Relaxed structures from a DFT study of an adlayer of atomic H on Al/Cu-terminated θ-CuAl2(101)

They can include metastable forms and reference structures, such as a clean host or a free molecule. Learned potentials proposed many of the starting structures, and made any amorphous part.

A slab (Al48Cu24H24), relaxed in rev-vdW-DF2 with the first 30 atoms held:
96
Lattice="12.0884 0 0 -3.0221 11.6434 0 0 0 22.5" pbc="T T F"
Al 3.979 2.763 6
Al 10.023 2.763 6
Al 0.957 6.644 6
Al 7.001 6.644 6
Al -2.065 10.525 6
Al 3.979 10.525 6
Cu 0 1.254 6.348
Cu 6.044 1.254 6.348
Cu 3.022 5.135 6.348
Cu 9.066 5.135 6.348
Cu 0 9.016 6.348
Cu 6.044 9.016 6.348
Al 0.957 3.626 6.696
Al 7.001 3.626 6.696
Al 3.979 7.507 6.696
Al 10.023 7.507 6.696
Al 0.957 11.388 6.696
Al 7.001 11.388 6.696
Al 2.065 1.235 7.896
Al 8.11 1.235 7.896
Al -0.957 5.116 7.896
Al 5.088 5.116 7.896
Al 2.065 8.997 7.896
Al 8.11 8.997 7.896
Cu 3.022 3.607 8.244
Cu 9.066 3.607 8.244
Cu 0 7.488 8.244
Cu 6.044 7.488 8.244
Cu 3.022 11.369 8.244
Cu 9.066 11.369 8.244
Al 5.04 2.062 8.571
Al 11.11 2.094 8.586
Al 8.077 5.942 8.555
Al 2.037 5.953 8.585
Al 5.037 9.819 8.585
Al -0.955 9.854 8.58
Al 7.003 3.633 9.702
Al 10.079 7.479 9.667
Al 7.001 11.383 9.666
Al 0.996 3.548 9.766
Al 4.01 7.478 9.77
Al 0.997 11.331 9.791
Cu -0.047 5.85 10.226
Cu 3.011 1.996 10.263
Cu 8.957 2.009 10.277
Al 4.17 4.22 10.324
Cu 5.991 5.928 10.294
Al 7.409 7.924 10.296
Cu 2.975 9.762 10.287
Cu 9.043 9.778 10.263
Al 7.175 0.276 10.359
Al 1.116 0.352 10.374
Al 10.128 4.196 10.399
Al 1.095 8.117 10.365
H 6.047 1.154 11.529
H 3.102 4.923 11.527
H 0.05 1.095 11.59
H 9.107 5.159 11.6
H 0.001 8.707 11.567
H 5.893 9.165 11.737
Al 10.827 2.092 11.909
Al 1.827 5.971 11.882
Al -1.171 9.847 11.95
Al 7.268 10.126 12.034
Al 7.209 2.311 12.122
Al 10.376 6.256 12.079
Cu 2.979 0.321 12.232
Cu 2.895 8.101 12.247
Cu 5.951 4.305 12.259
Al 4.449 2.409 12.359
Al 1.771 2.547 12.387
Cu -0.032 4.332 12.377
Al 4.617 6.459 12.426
Al 4.436 10.123 12.371
Al 7.311 6.395 12.476
Al 1.702 10.331 12.483
Cu 8.969 0.564 12.57
Cu 8.99 8.313 12.56
H 0.079 2.878 13.143
H 4.214 0.932 13.221
H 1.763 1.019 13.204
H 7.249 4.822 13.189
H 1.227 5.087 13.231
H 4.112 8.653 13.246
H 1.675 8.785 13.24
H 10.307 1.228 13.318
H 3.074 3.191 13.287
H 4.741 4.968 13.269
H -1.168 5.279 13.349
H 5.989 7.139 13.322
H -1.757 8.961 13.325
H 3.073 10.942 13.302
H 7.927 9.397 13.405
H 7.857 1.51 13.456
H 8.68 6.959 13.459
H 5.641 10.869 13.469

A slab (Al48Cu24H30), relaxed in rev-vdW-DF2 with the first 30 atoms held:
102
Lattice="12.0884 0 0 -3.0221 11.6434 0 0 0 22.5" pbc="T T F"
Al 3.979 2.763 6
Al 10.023 2.763 6
Al 0.957 6.644 6
Al 7.001 6.644 6
Al -2.065 10.525 6
Al 3.979 10.525 6
Cu 0 1.254 6.348
Cu 6.044 1.254 6.348
Cu 3.022 5.135 6.348
Cu 9.066 5.135 6.348
Cu 0 9.016 6.348
Cu 6.044 9.016 6.348
Al 0.957 3.626 6.696
Al 7.001 3.626 6.696
Al 3.979 7.507 6.696
Al 10.023 7.507 6.696
Al 0.957 11.388 6.696
Al 7.001 11.388 6.696
Al 2.065 1.235 7.896
Al 8.11 1.235 7.896
Al -0.957 5.116 7.896
Al 5.088 5.116 7.896
Al 2.065 8.997 7.896
Al 8.11 8.997 7.896
Cu 3.022 3.607 8.244
Cu 9.066 3.607 8.244
Cu 0 7.488 8.244
Cu 6.044 7.488 8.244
Cu 3.022 11.369 8.244
Cu 9.066 11.369 8.244
Al 5.042 2.067 8.575
Al 11.086 2.067 8.575
Al 2.02 5.948 8.575
Al 8.063 5.948 8.575
Al -1.002 9.829 8.575
Al 5.042 9.829 8.575
Al 0.964 3.567 9.767
Al 7.008 3.567 9.767
Al 3.986 7.448 9.767
Al 10.03 7.449 9.767
Al 0.964 11.33 9.767
Al 7.008 11.33 9.767
Cu 2.951 2.03 10.238
Cu 8.996 2.03 10.237
Cu -0.071 5.912 10.237
Cu 5.973 5.911 10.237
Cu 2.951 9.793 10.238
Cu 8.996 9.792 10.237
Al 1.091 0.391 10.364
Al 7.136 0.39 10.364
Al 4.114 4.271 10.364
Al 10.158 4.271 10.364
Al 1.092 8.153 10.364
Al 7.136 8.153 10.364
H 0.067 1.046 11.561
H 6.112 1.045 11.562
H 3.09 4.926 11.562
H 9.133 4.927 11.56
H 0.067 8.808 11.561
H 6.111 8.808 11.561
Al 4.857 2.102 11.805
Al 10.9 2.102 11.807
Al 1.835 5.983 11.805
Al 7.878 5.983 11.805
Al -1.188 9.865 11.805
Al 4.856 9.864 11.805
Cu 3.014 0.374 12.251
Cu 9.058 0.373 12.251
Cu -0.008 4.255 12.25
Cu 6.036 4.255 12.251
Cu 3.014 8.136 12.251
Cu 9.059 8.136 12.251
Al 2 2.675 12.554
Al 8.044 2.674 12.554
Al -1.022 6.556 12.554
Al 5.022 6.555 12.554
Al 2.001 10.437 12.554
Al 8.044 10.437 12.554
H 0.15 2.831 13.032
H 6.195 2.831 13.032
H 3.173 6.712 13.032
H 9.217 6.712 13.031
H 0.151 10.593 13.031
H 6.195 10.593 13.032
H 4.215 1.195 13.114
H 10.259 1.194 13.115
H 1.193 5.076 13.114
H 7.237 5.075 13.115
H -1.829 8.957 13.114
H 4.215 8.957 13.115
H 1.817 1.088 13.195
H 7.862 1.088 13.196
H -1.204 4.969 13.196
H 4.84 4.969 13.196
H 1.817 8.85 13.195
H 7.862 8.85 13.196
H 2.995 3.438 13.539
H 9.041 3.437 13.536
H -0.027 7.318 13.539
H 6.018 7.319 13.538
H 2.995 11.201 13.538
H 9.04 11.199 13.538

A slab (Al48Cu24H30), relaxed in rev-vdW-DF2 with the first 30 atoms held:
102
Lattice="12.0884 0 0 -3.0221 11.6434 0 0 0 22.5" pbc="T T F"
Al 3.979 2.763 6
Al 10.023 2.763 6
Al 0.957 6.644 6
Al 7.001 6.644 6
Al -2.065 10.525 6
Al 3.979 10.525 6
Cu 0 1.254 6.348
Cu 6.044 1.254 6.348
Cu 3.022 5.135 6.348
Cu 9.066 5.135 6.348
Cu 0 9.016 6.348
Cu 6.044 9.016 6.348
Al 0.957 3.626 6.696
Al 7.001 3.626 6.696
Al 3.979 7.507 6.696
Al 10.023 7.507 6.696
Al 0.957 11.388 6.696
Al 7.001 11.388 6.696
Al 2.065 1.235 7.896
Al 8.11 1.235 7.896
Al -0.957 5.116 7.896
Al 5.088 5.116 7.896
Al 2.065 8.997 7.896
Al 8.11 8.997 7.896
Cu 3.022 3.607 8.244
Cu 9.066 3.607 8.244
Cu 0 7.488 8.244
Cu 6.044 7.488 8.244
Cu 3.022 11.369 8.244
Cu 9.066 11.369 8.244
Al 5.047 2.062 8.579
Al 11.09 2.061 8.578
Al 2.011 5.948 8.577
Al 8.055 5.948 8.577
Al -0.99 9.83 8.57
Al 5.055 9.831 8.57
Al 0.969 3.555 9.757
Al 7.013 3.557 9.758
Al 10.014 7.448 9.758
Al 3.969 7.45 9.757
Al 0.978 11.329 9.778
Al 7.024 11.329 9.78
Cu -0.085 5.93 10.225
Cu 5.958 5.931 10.226
Cu 2.975 9.755 10.222
Cu 9.019 9.752 10.219
Al 1.164 0.337 10.34
Al 7.209 0.339 10.338
Cu 2.977 2.029 10.255
Cu 9.022 2.029 10.255
Al 4.125 4.271 10.358
Al 10.171 4.268 10.358
Al 0.965 8.237 10.414
Al 7.007 8.237 10.415
H 0.116 1.026 11.525
H 6.165 1.03 11.525
H -0.084 9.011 11.54
H 5.962 9.016 11.541
H 3.101 4.891 11.568
H 9.145 4.889 11.567
Al 1.848 5.971 11.707
Al 7.892 5.97 11.707
Al 4.913 2.085 11.784
Al 10.956 2.086 11.788
Al -1.396 10.022 12.133
Al 4.645 10.024 12.138
Cu 0.007 4.265 12.227
Cu 6.05 4.265 12.226
Cu 2.957 8.099 12.227
Cu 9.005 8.097 12.224
Cu 3.066 0.423 12.34
Cu 9.112 0.422 12.338
Al 1.912 10.419 12.427
Al 7.957 10.417 12.424
Al -1.014 6.578 12.545
Al 5.029 6.579 12.546
Al 2.053 2.745 12.551
Al 8.094 2.742 12.552
H 0.18 2.839 13.007
H 6.222 2.84 13.007
H 3.128 6.669 12.98
H 9.178 6.668 12.979
H 1.204 5.088 13.055
H 7.246 5.09 13.055
H 1.861 1.171 13.229
H 4.332 1.178 13.155
H 7.9 1.165 13.223
H 10.369 1.185 13.161
H -1.194 4.976 13.162
H 4.848 4.975 13.159
H -1.876 8.786 13.19
H 4.17 8.783 13.192
H 1.791 8.904 13.203
H 7.835 8.897 13.193
H 0.064 10.659 13.166
H 6.116 10.661 13.17
H -2.778 10.984 13.214
H 3.268 10.99 13.214
H 3.017 3.499 13.57
H 9.054 3.497 13.574
H -0.045 7.33 13.561
H 5.998 7.33 13.563

A slab (Al48Cu24H30), relaxed in rev-vdW-DF2 with the first 30 atoms held:
102
Lattice="12.0884 0 0 -3.0221 11.6434 0 0 0 22.5" pbc="T T F"
Al 3.979 2.763 6
Al 10.023 2.763 6
Al 0.957 6.644 6
Al 7.001 6.644 6
Al -2.065 10.525 6
Al 3.979 10.525 6
Cu 0 1.254 6.348
Cu 6.044 1.254 6.348
Cu 3.022 5.135 6.348
Cu 9.066 5.135 6.348
Cu 0 9.016 6.348
Cu 6.044 9.016 6.348
Al 0.957 3.626 6.696
Al 7.001 3.626 6.696
Al 3.979 7.507 6.696
Al 10.023 7.507 6.696
Al 0.957 11.388 6.696
Al 7.001 11.388 6.696
Al 2.065 1.235 7.896
Al 8.11 1.235 7.896
Al -0.957 5.116 7.896
Al 5.088 5.116 7.896
Al 2.065 8.997 7.896
Al 8.11 8.997 7.896
Cu 3.022 3.607 8.244
Cu 9.066 3.607 8.244
Cu 0 7.488 8.244
Cu 6.044 7.488 8.244
Cu 3.022 11.369 8.244
Cu 9.066 11.369 8.244
Al 5.043 2.065 8.573
Al 11.087 2.065 8.574
Al 2.022 5.946 8.574
Al 8.065 5.946 8.574
Al -1.001 9.827 8.575
Al 5.043 9.827 8.574
Al 0.965 3.564 9.767
Al 7.01 3.565 9.767
Al 3.987 7.446 9.767
Al 10.03 7.446 9.767
Al 0.965 11.328 9.768
Al 7.009 11.327 9.767
Cu 2.956 2.026 10.237
Cu 8.999 2.026 10.236
Cu -0.066 5.908 10.237
Cu 5.978 5.909 10.239
Cu 2.954 9.79 10.238
Cu 8.997 9.791 10.241
Al 1.095 0.386 10.364
Al 7.138 0.386 10.365
Al 4.121 4.264 10.362
Al 10.162 4.267 10.363
Al 1.095 8.149 10.363
Al 7.14 8.149 10.364
H 0.07 1.047 11.56
H 6.11 1.048 11.557
H 3.091 4.926 11.553
H 9.136 4.929 11.557
H 0.069 8.803 11.564
H 6.113 8.806 11.559
Al 4.853 2.101 11.818
Al 10.9 2.099 11.81
Al 1.835 5.978 11.806
Al 7.878 5.982 11.813
Al -1.187 9.859 11.81
Al 4.856 9.86 11.81
Cu 3.017 0.367 12.249
Cu 9.06 0.368 12.247
Cu -0.003 4.247 12.25
Cu 3.018 8.129 12.25
Cu 6.042 4.25 12.252
Cu 9.063 8.131 12.253
Al 2.001 2.673 12.549
Al 8.047 2.673 12.549
Al -1.017 6.555 12.547
Al 5.025 6.554 12.551
Al 2.003 10.433 12.551
Al 8.048 10.435 12.555
H 0.151 2.823 13.032
H 6.195 2.825 13.033
H 3.174 6.702 13.029
H 9.216 6.704 13.03
H 0.149 10.586 13.029
H 6.194 10.587 13.029
H 4.216 1.183 13.121
H 10.26 1.186 13.115
H 1.197 5.065 13.115
H 7.242 5.066 13.12
H 4.216 8.948 13.118
H -1.827 8.952 13.122
H 1.819 1.084 13.187
H 7.862 1.084 13.185
H -1.202 4.964 13.181
H 4.841 4.964 13.187
H 1.816 8.843 13.186
H 7.861 8.844 13.188
H 3.008 3.427 13.529
H 9.05 3.429 13.532
H -0.022 7.306 13.542
H 6.025 7.31 13.537
H 2.999 11.191 13.539
H 9.037 11.195 13.548

A slab (Al48Cu24H30), relaxed in rev-vdW-DF2 with the first 30 atoms held:
102
Lattice="12.0884 0 0 -3.0221 11.6434 0 0 0 22.5" pbc="T T F"
Al 3.979 2.763 6
Al 10.023 2.763 6
Al 0.957 6.644 6
Al 7.001 6.644 6
Al -2.065 10.525 6
Al 3.979 10.525 6
Cu 0 1.254 6.348
Cu 6.044 1.254 6.348
Cu 3.022 5.135 6.348
Cu 9.066 5.135 6.348
Cu 0 9.016 6.348
Cu 6.044 9.016 6.348
Al 0.957 3.626 6.696
Al 7.001 3.626 6.696
Al 3.979 7.507 6.696
Al 10.023 7.507 6.696
Al 0.957 11.388 6.696
Al 7.001 11.388 6.696
Al 2.065 1.235 7.896
Al 8.11 1.235 7.896
Al -0.957 5.116 7.896
Al 5.088 5.116 7.896
Al 2.065 8.997 7.896
Al 8.11 8.997 7.896
Cu 3.022 3.607 8.244
Cu 9.066 3.607 8.244
Cu 0 7.488 8.244
Cu 6.044 7.488 8.244
Cu 3.022 11.369 8.244
Cu 9.066 11.369 8.244
Al 5.033 2.066 8.577
Al 11.077 2.066 8.577
Al 2.033 5.949 8.571
Al 8.077 5.949 8.571
Al -0.998 9.823 8.578
Al 5.046 9.823 8.578
Al 0.946 3.569 9.756
Al 6.99 3.57 9.757
Al 4.001 7.449 9.78
Al 10.045 7.449 9.779
Al 0.968 11.318 9.757
Al 7.012 11.318 9.757
Cu 2.937 2.049 10.223
Cu 8.98 2.05 10.225
Cu -0.048 5.874 10.223
Cu 5.997 5.874 10.222
Al 1.166 8.099 10.339
Al 7.209 8.1 10.34
Cu 2.977 9.793 10.255
Cu 9.021 9.792 10.255
Al 1.104 0.388 10.357
Al 7.148 0.389 10.358
Al 3.985 4.357 10.415
Al 10.03 4.356 10.415
H 2.938 5.134 11.538
H 8.983 5.133 11.538
H 0.121 8.791 11.523
H 6.163 8.791 11.524
H 0.082 1.011 11.567
H 6.125 1.013 11.566
Al 4.87 2.091 11.706
Al 10.915 2.09 11.704
Al -1.13 9.847 11.785
Al 4.913 9.847 11.786
Al 1.624 6.141 12.139
Al 7.671 6.141 12.134
Cu 3.03 0.383 12.225
Cu 9.074 0.383 12.226
Cu -0.061 4.214 12.227
Cu 5.98 4.217 12.227
Cu 3.068 8.183 12.339
Cu 9.111 8.185 12.338
Al -1.109 6.535 12.429
Al 4.938 6.539 12.428
Al 2.008 2.696 12.543
Al 8.051 2.695 12.545
Al 2.051 10.505 12.553
Al 8.098 10.508 12.555
H 0.11 2.784 12.98
H 6.155 2.788 12.98
H 0.179 10.602 13.007
H 6.225 10.602 13.007
H 4.225 1.21 13.054
H 10.272 1.207 13.053
H 1.83 1.095 13.16
H 7.873 1.093 13.161
H 1.146 4.904 13.194
H 7.188 4.909 13.194
H -1.228 5.017 13.2
H 4.814 5.019 13.198
H 3.09 6.777 13.168
H 9.137 6.779 13.166
H 0.245 7.106 13.218
H 6.291 7.107 13.217
H -1.715 8.942 13.156
H 1.862 8.931 13.229
H 4.329 8.94 13.157
H 7.908 8.933 13.23
H 2.984 3.448 13.553
H 9.021 3.449 13.557
H 3.012 11.262 13.572
H 9.061 11.263 13.574

A slab (Al48Cu24H33), relaxed in rev-vdW-DF2 with the first 30 atoms held:
105
Lattice="12.0884 0 0 -3.0221 11.6434 0 0 0 22.5" pbc="T T F"
Al 3.979 2.763 6
Al 10.023 2.763 6
Al 0.957 6.644 6
Al 7.001 6.644 6
Al -2.065 10.525 6
Al 3.979 10.525 6
Cu 0 1.254 6.348
Cu 6.044 1.254 6.348
Cu 3.022 5.135 6.348
Cu 9.066 5.135 6.348
Cu 0 9.016 6.348
Cu 6.044 9.016 6.348
Al 0.957 3.626 6.696
Al 7.001 3.626 6.696
Al 3.979 7.507 6.696
Al 10.023 7.507 6.696
Al 0.957 11.388 6.696
Al 7.001 11.388 6.696
Al 2.065 1.235 7.896
Al 8.11 1.235 7.896
Al -0.957 5.116 7.896
Al 5.088 5.116 7.896
Al 2.065 8.997 7.896
Al 8.11 8.997 7.896
Cu 3.022 3.607 8.244
Cu 9.066 3.607 8.244
Cu 0 7.488 8.244
Cu 6.044 7.488 8.244
Cu 3.022 11.369 8.244
Cu 9.066 11.369 8.244
Al 5.037 2.092 8.543
Al 5.088 9.845 8.545
Al 11.068 2.036 8.583
Al 2.01 5.959 8.557
Al 8.085 5.964 8.57
Al -1.011 9.801 8.563
Al 0.867 3.62 9.625
Al 3.997 7.443 9.727
Al 0.98 11.286 9.743
Al 6.977 3.594 9.75
Al 10.013 7.439 9.786
Al 7.042 11.321 9.792
Cu 8.979 2.079 10.201
Cu -0.067 5.894 10.226
Cu 6.028 5.917 10.183
Cu 3.056 9.741 10.192
Al 1.186 0.288 10.337
Al 7.241 0.313 10.342
Cu 2.962 2.055 10.301
Cu 9.033 9.765 10.276
Al 3.95 4.57 10.414
Al 1.116 8.175 10.365
Al 7.052 8.217 10.417
Al 9.977 4.407 10.47
H 1.835 2.967 11.212
Al 5.086 2.121 11.387
H 0.246 1.086 11.528
H 8.887 5.165 11.543
H 0.019 8.778 11.516
H 6.014 9.022 11.527
H 6.231 0.944 11.566
Al 11.001 2.1 11.577
H 2.817 5.02 11.578
Al -1.171 9.854 11.932
Al 1.568 6.111 12.106
Al 4.702 9.994 12.11
Cu 3.232 0.337 12.241
Cu 9.162 0.475 12.223
Cu 5.91 4.293 12.182
Al 7.515 6.197 12.172
Cu 2.984 8.157 12.205
Cu -0.165 4.239 12.318
Cu 9.036 8.183 12.341
Al -1.145 6.588 12.444
Al 8.066 2.779 12.519
Al 8.085 10.535 12.525
Al 2.064 2.644 12.93
H 6.073 2.806 12.87
H 4.705 0.433 13.033
H 10.367 1.317 13.002
H 0.23 2.782 13.038
H 7.929 1.176 13.134
H 4.7 5.172 13.08
H 2.829 6.794 13.141
H 4.397 8.459 13.067
H 1.892 9.11 13.146
H -0.142 10.579 13.091
H 6.274 10.713 13.063
H 1.075 4.925 13.21
H 7.096 4.905 13.197
H 8.948 6.776 13.157
H 0.233 7.141 13.196
H -1.76 8.754 13.192
H 7.871 8.985 13.239
H 2.149 1.032 13.345
H -1.324 5.104 13.261
H 6.36 7.157 13.262
H 3.82 10.761 13.491
H -2.905 11.235 13.46
H 8.938 3.541 13.605
Al 4.82 6.719 13.73
H 2.988 3.558 13.828
Al 2.164 10.61 13.832
H 4.535 6.885 15.28
H 1.851 10.697 15.383

A slab (Al48Cu24H33), relaxed in rev-vdW-DF2 with the first 30 atoms held:
105
Lattice="12.0884 0 0 -3.0221 11.6434 0 0 0 22.5" pbc="T T F"
Al 3.979 2.763 6
Al 10.023 2.763 6
Al 0.957 6.644 6
Al 7.001 6.644 6
Al -2.065 10.525 6
Al 3.979 10.525 6
Cu 0 1.254 6.348
Cu 6.044 1.254 6.348
Cu 3.022 5.135 6.348
Cu 9.066 5.135 6.348
Cu 0 9.016 6.348
Cu 6.044 9.016 6.348
Al 0.957 3.626 6.696
Al 7.001 3.626 6.696
Al 3.979 7.507 6.696
Al 10.023 7.507 6.696
Al 0.957 11.388 6.696
Al 7.001 11.388 6.696
Al 2.065 1.235 7.896
Al 8.11 1.235 7.896
Al -0.957 5.116 7.896
Al 5.088 5.116 7.896
Al 2.065 8.997 7.896
Al 8.11 8.997 7.896
Cu 3.022 3.607 8.244
Cu 9.066 3.607 8.244
Cu 0 7.488 8.244
Cu 6.044 7.488 8.244
Cu 3.022 11.369 8.244
Cu 9.066 11.369 8.244
Al 2.017 5.978 8.524
Al 5.07 2.089 8.556
Al 11.086 2.059 8.59
Al 8.115 5.966 8.566
Al -1.016 9.806 8.557
Al 5.064 9.854 8.555
Al 0.874 3.647 9.64
Al 3.988 7.456 9.736
Al 0.988 11.311 9.736
Al 7.028 3.567 9.765
Al 10.021 7.449 9.814
Al 7.011 11.323 9.762
Cu 9.031 2.079 10.238
Cu 6.063 5.914 10.164
Cu 3.007 9.764 10.197
Cu 9.014 9.758 10.243
Al 1.206 0.279 10.335
Cu 3.063 1.991 10.285
Al 4.243 4.263 10.341
Cu -0.074 5.942 10.304
Al 7.136 0.409 10.373
Al 9.984 4.451 10.43
Al 7.014 8.239 10.419
Al 0.873 8.444 10.421
H 1.799 2.856 11.103
Al 2.087 6.053 11.315
H 0.202 1.108 11.462
H 6.085 1.155 11.486
H 5.949 9.031 11.505
H 3.063 4.716 11.583
H 8.918 5.13 11.554
H -0.152 8.972 11.644
Al 10.977 2.114 11.684
Al 4.839 2.156 12.031
Al 7.59 6.21 12.122
Al 4.612 10.02 12.09
Cu 6.041 4.323 12.21
Cu 2.952 8.15 12.2
Al -1.409 10.037 12.179
Cu 3.093 0.36 12.33
Cu 9.094 0.461 12.255
Cu -0.029 4.319 12.324
Cu 9.015 8.168 12.308
Al 7.97 10.53 12.425
Al 8.13 2.816 12.504
Al -0.885 6.688 12.573
Al 2.215 2.917 12.823
H 2.863 6.665 12.886
H 10.423 1.038 13.029
H -0.384 2.884 13.021
H 6.182 2.9 13.036
H 4.775 5.16 13.046
H 9.07 6.758 13.091
H 4.287 8.585 13.137
H 6.069 10.68 13.078
H 4.518 0.74 13.157
H 7.911 1.227 13.159
H 7.176 4.986 13.233
H 6.301 7.21 13.198
H 1.816 9.028 13.162
H 7.821 9.029 13.215
H -0.07 10.643 13.229
H -2.744 11.067 13.207
H 1.942 1.353 13.323
H 3.769 3.112 13.336
H 1.386 4.324 13.32
H -1.094 5.15 13.307
H -1.903 8.823 13.274
H 3.52 10.919 13.323
H 9.05 3.532 13.586
H 0.014 7.494 13.61
Al 4.787 6.728 13.67
Al 1.947 10.579 13.792
H 4.438 6.848 15.213
H 1.684 10.768 15.342

A slab (Al48Cu24H33), relaxed in rev-vdW-DF2 with the first 30 atoms held:
105
Lattice="12.0884 0 0 -3.0221 11.6434 0 0 0 22.5" pbc="T T F"
Al 3.979 2.763 6
Al 10.023 2.763 6
Al 0.957 6.644 6
Al 7.001 6.644 6
Al -2.065 10.525 6
Al 3.979 10.525 6
Cu 0 1.254 6.348
Cu 6.044 1.254 6.348
Cu 3.022 5.135 6.348
Cu 9.066 5.135 6.348
Cu 0 9.016 6.348
Cu 6.044 9.016 6.348
Al 0.957 3.626 6.696
Al 7.001 3.626 6.696
Al 3.979 7.507 6.696
Al 10.023 7.507 6.696
Al 0.957 11.388 6.696
Al 7.001 11.388 6.696
Al 2.065 1.235 7.896
Al 8.11 1.235 7.896
Al -0.957 5.116 7.896
Al 5.088 5.116 7.896
Al 2.065 8.997 7.896
Al 8.11 8.997 7.896
Cu 3.022 3.607 8.244
Cu 9.066 3.607 8.244
Cu 0 7.488 8.244
Cu 6.044 7.488 8.244
Cu 3.022 11.369 8.244
Cu 9.066 11.369 8.244
Al 5.022 2.046 8.565
Al 11.077 2.051 8.57
Al 2.017 5.936 8.565
Al 8.098 5.985 8.569
Al -0.98 9.816 8.577
Al 5.058 9.818 8.556
Al 6.933 3.625 9.611
Al 0.878 3.608 9.651
Al 4.003 7.401 9.74
Al 10.031 7.456 9.797
Al 1.002 11.284 9.801
Al 7.021 11.314 9.788
Cu 2.991 2.002 10.247
Cu 8.968 2.068 10.207
Cu -0.076 5.905 10.246
Cu 6.043 5.888 10.197
Cu 3.013 9.712 10.239
Cu 9.003 9.762 10.243
Al 7.243 0.261 10.322
Al 1.174 0.289 10.35
Al 4.148 4.327 10.391
Al 10.028 4.425 10.442
Al 1.113 8.113 10.368
Al 7.082 8.168 10.399
H 1.892 2.882 11.269
H 7.951 2.993 11.329
H 0.217 1.089 11.55
H 6.244 1.078 11.484
H 8.913 5.097 11.537
H 6.046 8.963 11.507
Al 10.986 2.107 11.572
H 3.024 4.764 11.6
H 0.112 8.815 11.594
Al 4.94 2.068 11.732
Al 1.823 5.887 11.779
Al -1.165 9.855 11.846
Al 7.582 6.147 12.117
Al 4.763 9.932 12.069
Cu 9.129 0.431 12.216
Cu 3.064 7.994 12.228
Cu 3.158 0.332 12.312
Cu -0.147 4.266 12.313
Cu 5.876 4.302 12.304
Cu 9.052 8.179 12.294
Al 2.035 10.323 12.47
Al 8.075 10.507 12.534
Al -1.064 6.578 12.571
H 10.28 1.357 12.986
Al 1.892 2.604 13.01
Al 7.932 2.7 13.049
H 3.049 6.579 13.013
H 4.356 1.193 13.121
H 0.113 2.828 13.123
H 6.103 2.824 13.111
H 1.137 5.01 13.098
H 9.094 6.765 13.1
H 4.391 8.556 13.13
H 0.295 10.565 13.122
H 6.23 10.681 13.085
H 7.879 1.027 13.195
H 7.219 4.857 13.171
H 1.953 8.807 13.239
H 7.865 8.942 13.211
H -1.824 8.984 13.166
H 3.42 10.861 13.243
H 1.907 0.944 13.277
H 4.769 5.027 13.345
H 10.772 5.015 13.255
H 6.38 7.104 13.268
H -0.044 7.33 13.542
H 9.06 11.273 13.528
Al 4.862 6.653 13.775
H 2.882 3.417 13.937
H 8.875 3.401 14.103
H 4.56 6.94 15.305

A slab (Al48Cu24H33), relaxed in rev-vdW-DF2 with the first 30 atoms held:
105
Lattice="12.0884 0 0 -3.0221 11.6434 0 0 0 22.5" pbc="T T F"
Al 3.979 2.763 6
Al 10.023 2.763 6
Al 0.957 6.644 6
Al 7.001 6.644 6
Al -2.065 10.525 6
Al 3.979 10.525 6
Cu 0 1.254 6.348
Cu 6.044 1.254 6.348
Cu 3.022 5.135 6.348
Cu 9.066 5.135 6.348
Cu 0 9.016 6.348
Cu 6.044 9.016 6.348
Al 0.957 3.626 6.696
Al 7.001 3.626 6.696
Al 3.979 7.507 6.696
Al 10.023 7.507 6.696
Al 0.957 11.388 6.696
Al 7.001 11.388 6.696
Al 2.065 1.235 7.896
Al 8.11 1.235 7.896
Al -0.957 5.116 7.896
Al 5.088 5.116 7.896
Al 2.065 8.997 7.896
Al 8.11 8.997 7.896
Cu 3.022 3.607 8.244
Cu 9.066 3.607 8.244
Cu 0 7.488 8.244
Cu 6.044 7.488 8.244
Cu 3.022 11.369 8.244
Cu 9.066 11.369 8.244
Al 5.022 2.045 8.564
Al 11.078 2.05 8.569
Al 2.017 5.937 8.565
Al 8.098 5.986 8.567
Al -0.978 9.815 8.577
Al 5.059 9.818 8.556
Al 0.877 3.608 9.648
Al 6.934 3.625 9.609
Al 4.004 7.401 9.74
Al 10.032 7.456 9.796
Al 1.003 11.283 9.802
Al 7.02 11.314 9.789
Cu 8.968 2.071 10.206
Cu -0.075 5.904 10.248
Cu 6.043 5.887 10.196
Cu 3.012 9.711 10.239
Cu 9.003 9.763 10.242
Al 7.242 0.262 10.322
Cu 2.993 2.002 10.25
Al 1.176 0.288 10.35
Al 4.151 4.323 10.391
Al 10.031 4.425 10.441
Al 1.115 8.11 10.368
Al 7.084 8.166 10.398
H 1.884 2.879 11.262
H 7.963 2.988 11.353
H 6.242 1.079 11.484
H 8.92 5.098 11.538
H 6.047 8.963 11.505
H 0.22 1.088 11.552
Al 10.99 2.107 11.567
H 3.026 4.762 11.599
H 0.115 8.808 11.596
Al 4.938 2.067 11.741
Al 1.827 5.885 11.781
Al -1.161 9.85 11.84
Al 7.588 6.144 12.113
Al 4.765 9.932 12.067
Cu 9.128 0.434 12.216
Cu 3.069 7.991 12.228
Cu 3.158 0.328 12.309
Cu -0.144 4.267 12.314
Cu 5.875 4.304 12.302
Cu 9.054 8.18 12.292
Al 2.037 10.32 12.471
Al 8.075 10.507 12.535
Al -1.064 6.578 12.571
H 10.276 1.368 12.983
Al 1.895 2.594 13.003
H 3.06 6.574 13.008
H 4.359 1.179 13.124
Al 7.92 2.697 13.069
H 0.124 2.827 13.125
H 6.094 2.825 13.117
H 1.136 5.016 13.102
H 9.101 6.765 13.098
H 4.396 8.555 13.129
H 0.293 10.557 13.115
H 6.234 10.682 13.084
H 7.877 1.023 13.201
H 7.226 4.853 13.167
H 1.958 8.804 13.244
H 7.865 8.94 13.208
H -1.824 8.988 13.165
H 3.418 10.862 13.245
H 1.912 0.936 13.281
H 10.768 5.014 13.251
H 6.386 7.101 13.267
H 4.771 5.021 13.351
H -0.049 7.326 13.55
H 9.053 11.275 13.536
Al 4.869 6.648 13.777
H 2.887 3.409 13.927
H 8.85 3.39 14.141
H 4.57 6.938 15.306
